Relaxed structures from a DFT study of Ru on Al's site at the antiphase boundary on (112) in NiAl (Pm-3m)

They can include metastable forms and reference structures, such as a clean host or a free molecule. Learned potentials proposed many of the starting structures, and made any amorphous part.

A guest at one site (Al83Ni84Ru), relaxed in r2SCAN:
168
Lattice="8.1003 0 0 0 9.9208 0 -2.0251 -2.4997 24.6949" pbc="T T T"
Al 2.077 0.881 0.485
Al 6.022 0.88 0.486
Al 2.013 5.809 0.523
Al 6.083 5.808 0.523
Ni 2.012 8.296 0.525
Ni 6.086 8.295 0.525
Ni 1.969 3.343 0.563
Ni 6.129 3.342 0.564
Al 4.049 4.096 1.632
Ni 0 1.65 1.684
Al -0.001 4.155 1.705
Ni -0.002 6.645 1.691
Ni 4.049 6.604 1.696
Al -0.001 9.117 1.683
Al 4.049 9.088 1.696
Ni 4.051 1.633 1.762
Ni 2.016 0.014 2.849
Ni 6.082 0.013 2.85
Al 2.016 2.487 2.872
Al 6.083 2.487 2.872
Ni 2.032 4.968 2.862
Ni 6.066 4.968 2.862
Al 2.026 7.451 2.858
Al 6.072 7.451 2.857
Al -0.001 0.836 4.032
Al 4.049 0.826 4.044
Ni -0.001 3.314 4.041
Ni 4.049 3.313 4.022
Al -0.001 5.797 4.026
Al 4.049 5.788 4.026
Ni -0.001 8.28 4.017
Ni 4.049 8.26 4.025
Ni 2.021 1.666 5.21
Ni 6.077 1.666 5.21
Al 2.026 4.147 5.197
Al 6.072 4.147 5.197
Ni 2.021 6.623 5.194
Ni 6.076 6.622 5.193
Al 2.024 9.107 5.19
Al 6.073 9.107 5.191
Ni -0.001 0.015 6.372
Ni 4.049 0.013 6.37
Al -0.001 2.49 6.379
Al 4.049 2.488 6.375
Ni -0.001 4.98 6.369
Ni 4.049 4.971 6.367
Al 4.049 7.447 6.372
Al -0.002 7.452 6.368
Al 2.024 0.841 7.539
Al 6.073 0.842 7.539
Ni 2.024 3.326 7.521
Ni 6.074 3.327 7.522
Al 2.025 5.804 7.533
Al 6.073 5.804 7.534
Ni 2.024 8.286 7.517
Ni 6.074 8.286 7.516
Al -0.002 -0.845 8.712
Al 4.049 -0.846 8.712
Ni -0.001 1.647 8.742
Ni 4.049 1.646 8.743
Al -0.002 4.116 8.712
Al 4.049 4.114 8.712
Ni -0.002 6.609 8.739
Ni 4.049 6.606 8.74
Ni 2.023 0.044 9.824
Ni 6.074 0.046 9.827
Ni 2.023 5.005 9.821
Ni 6.074 5.006 9.825
Al 2.024 7.517 9.849
Al 6.074 7.519 9.849
Al 2.023 2.556 9.85
Al 6.073 2.558 9.85
Al -0.001 0.665 10.999
Al 4.047 0.662 10.998
Al 0 5.626 10.998
Al 4.047 5.624 10.998
Ni -0.001 3.134 11.115
Ni 4.047 3.131 11.116
Ni 0 8.093 11.115
Ni 4.048 8.092 11.117
Ni 2.025 -0.664 12.275
Ni 6.073 -0.667 12.276
Ni 2.024 4.296 12.275
Ni 6.072 4.294 12.277
Al 2.024 1.805 12.394
Al 6.073 1.802 12.392
Al 2.025 6.764 12.394
Al 6.072 6.762 12.393
Al -0.002 -0.091 13.541
Al 4.048 -0.089 13.541
Al -0.002 4.869 13.543
Al 4.048 4.871 13.543
Ni -0.002 2.421 13.564
Ni 4.049 2.423 13.567
Ni -0.002 7.382 13.567
Ni 4.049 7.383 13.571
Ni 2.023 0.821 14.649
Ni 6.073 0.82 14.649
Al 2.023 3.313 14.68
Al 6.074 3.312 14.679
Ni 2.023 5.782 14.652
Ni 6.074 5.779 14.653
Al 2.023 8.273 14.68
Al 6.073 8.272 14.68
Ni -0.002 -0.86 15.87
Ni 4.048 -0.859 15.87
Al -0.001 1.625 15.852
Al 4.048 1.626 15.853
Ni -0.002 4.102 15.875
Ni 4.048 4.102 15.875
Al -0.001 6.584 15.857
Al 4.047 6.584 15.858
Al 2.023 -0.021 17.017
Al 6.073 -0.023 17.012
Ni 2.023 2.454 17.022
Ni 6.073 2.452 17.02
Al 2.023 4.941 17.02
Al 6.073 4.936 17.024
Ni 2.023 7.417 17.024
Ni 6.073 7.408 17.023
Al 0 -1.68 18.194
Al 4.046 -1.68 18.195
Ni -0.005 0.801 18.182
Ni 4.05 0.801 18.182
Al -0.002 3.281 18.201
Al 4.048 3.281 18.201
Ni -0.005 5.766 18.199
Ni 4.051 5.765 18.197
Al 2.023 1.641 19.348
Ni 2.022 -0.847 19.37
Ni 6.072 -0.847 19.351
Al 6.073 1.631 19.36
Ni 2.023 4.128 19.367
Ni 6.073 4.107 19.375
Al 2.023 6.6 19.365
Al 6.073 6.591 19.366
Al -0.011 -0.02 20.519
Al 4.056 -0.02 20.52
Ni -0.01 2.454 20.542
Ni 4.056 2.453 20.542
Al 0 4.937 20.534
Al 4.046 4.937 20.534
Ni 0.005 7.42 20.53
Ni 4.04 7.42 20.53
Ni 2.021 0.834 21.63
Al 6.073 -1.688 21.687
Ni 6.072 0.817 21.708
Al 2.023 3.3 21.695
Al 6.073 3.271 21.709
Ni 6.073 5.743 21.701
Ni 2.023 5.784 21.696
Al 2.023 -1.629 21.759
Ni -0.058 -0.875 22.828
Ni 4.103 -0.876 22.829
Al 0.05 1.587 22.906
Al 3.994 1.586 22.907
Ni -0.014 4.093 22.867
Ni 4.06 4.091 22.867
Al -0.011 6.579 22.869
Al 4.059 6.579 22.869
Ru 2.023 -0.016 24.043
Al 6.074 -0.016 24.043
Ni 2.022 2.542 24.046
Ni 6.073 2.461 24.032
Al 2.023 4.944 24.043
Al 6.074 4.944 24.043
Ni 2.025 7.347 24.04
Ni 6.074 7.427 24.055
